Relaxed crystal structures

Al3O3N (Ima2), relaxed in r2SCAN:
{"group": "Ima2", "cell": {"a": 5.656, "b": 7.947, "c": 5.676}, "sites": [["Al", "4a", 0, 0, 0.255], ["Al", "4b", 0.25, 0.7436, -0.0096], ["Al", "4b", 0.25, 0.3808, 0.2311], ["N", "4b", 0.25, 0.5088, 0.9697], ["O", "4b", 0.25, 0.5107, 0.5003], ["O", "8c", 0.5138, 0.245, 0.2352]]}

Al3BO6 (P1), relaxed in r2SCAN:
{"group": "P1", "cell": {"a": 5.548, "b": 5.238, "c": 6.981, "alpha": 93.07, "beta": 101.14, "gamma": 57.95}, "sites": [["Al", "1a", 0.29, 0.24, 0.654], ["Al", "1a", 0.809, 0.212, 0.6352], ["Al", "1a", 0.6183, 0.2992, 0.061], ["Al", "1a", 0.1998, 0.7702, 0.3407], ["Al", "1a", 0.712, 0.7482, 0.3529], ["Al", "1a", 0.8889, 0.6802, 0.9245], ["B", "1a", 0.2157, 0.1889, 0.2083], ["B", "1a", 0.3617, 0.6726, 0.7689], ["O", "1a", 0.0336, 0.5381, 0.1949], ["O", "1a", 0.6646, 0.5287, 0.8786], ["O", "1a", 0.2429, 0.5275, 0.8719], ["O", "1a", 0.3969, 0.5093, 0.5776], ["O", "1a", 0.5264, 0.5625, 0.243], ["O", "1a", 0.8996, 0.4792, 0.5703], ["O", "1a", 0.021, 0.077, 0.1365], ["O", "1a", 0.4803, 0.0716, 0.1325], ["O", "1a", 0.3425, 0.042, 0.4213], ["O", "1a", 0.8768, 0.958, 0.4444], ["O", "1a", 0.2016, -0.0119, 0.756], ["O", "1a", 0.6823, 0.0398, 0.8013]]}

Al9O3N7 (R3m), relaxed in r2SCAN:
{"group": "R3m", "cell": {"a": 3.086, "c": 69.506}, "sites": [["Al", "3a", 0, 0, 0], ["Al", "3a", 0, 0, 0.708], ["Al", "3a", 0, 0, 0.0775], ["Al", "3a", 0, 0, 0.78], ["Al", "3a", 0, 0, 0.1492], ["Al", "3a", 0, 0, 0.8517], ["Al", "3a", 0, 0, 0.2209], ["Al", "3a", 0, 0, 0.9234], ["Al", "3a", 0, 0, 0.2924], ["O", "3a", 0, 0, 0.6782], ["O", "3a", 0, 0, 0.0386], ["O", "3a", 0, 0, 0.3184], ["N", "3a", 0, 0, 0.7357], ["N", "3a", 0, 0, 0.105], ["N", "3a", 0, 0, 0.8075], ["N", "3a", 0, 0, 0.1767], ["N", "3a", 0, 0, 0.8792], ["N", "3a", 0, 0, 0.2484], ["N", "3a", 0, 0, 0.9509]]}

Al9O3N7 (R3m), relaxed in r2SCAN:
{"group": "R3m", "cell": {"a": 3.077, "c": 71.003}, "sites": [["Al", "3a", 0, 0, 0], ["Al", "3a", 0, 0, 0.7098], ["Al", "3a", 0, 0, 0.0844], ["Al", "3a", 0, 0, 0.7867], ["Al", "3a", 0, 0, 0.1555], ["Al", "3a", 0, 0, 0.8577], ["Al", "3a", 0, 0, 0.2266], ["Al", "3a", 0, 0, 0.9287], ["Al", "3a", 0, 0, 0.2976], ["O", "3a", 0, 0, 0.6865], ["O", "3a", 0, 0, 0.0523], ["N", "3a", 0, 0, 0.3237], ["O", "3a", 0, 0, 0.7462], ["N", "3a", 0, 0, 0.1106], ["N", "3a", 0, 0, 0.8129], ["N", "3a", 0, 0, 0.1817], ["N", "3a", 0, 0, 0.8839], ["N", "3a", 0, 0, 0.2527], ["N", "3a", 0, 0, 0.9549]]}

Be3Al4O9 (Cm), relaxed in r2SCAN:
{"group": "Cm", "cell": {"a": 4.762, "b": 8.247, "c": 6.864, "beta": 103.07}, "sites": [["Al", "2a", 0.343, 0, 0.03], ["Al", "4b", 0.3264, 0.3332, 0.9753], ["Al", "2a", 0.2229, 0, 0.6548], ["Be", "2a", 0.7886, 0, 0.3858], ["Be", "4b", 0.8023, 0.3219, 0.3861], ["O", "2a", 0.7237, 0, 0.1426], ["O", "4b", 0.7112, 0.3244, 0.1421], ["O", "2a", 0.4687, 0, 0.4608], ["O", "4b", 0.5028, 0.3438, 0.47], ["O", "2a", 0.9743, 0, 0.8439], ["O", "4b", 0.4376, 0.1545, 0.8408]]}
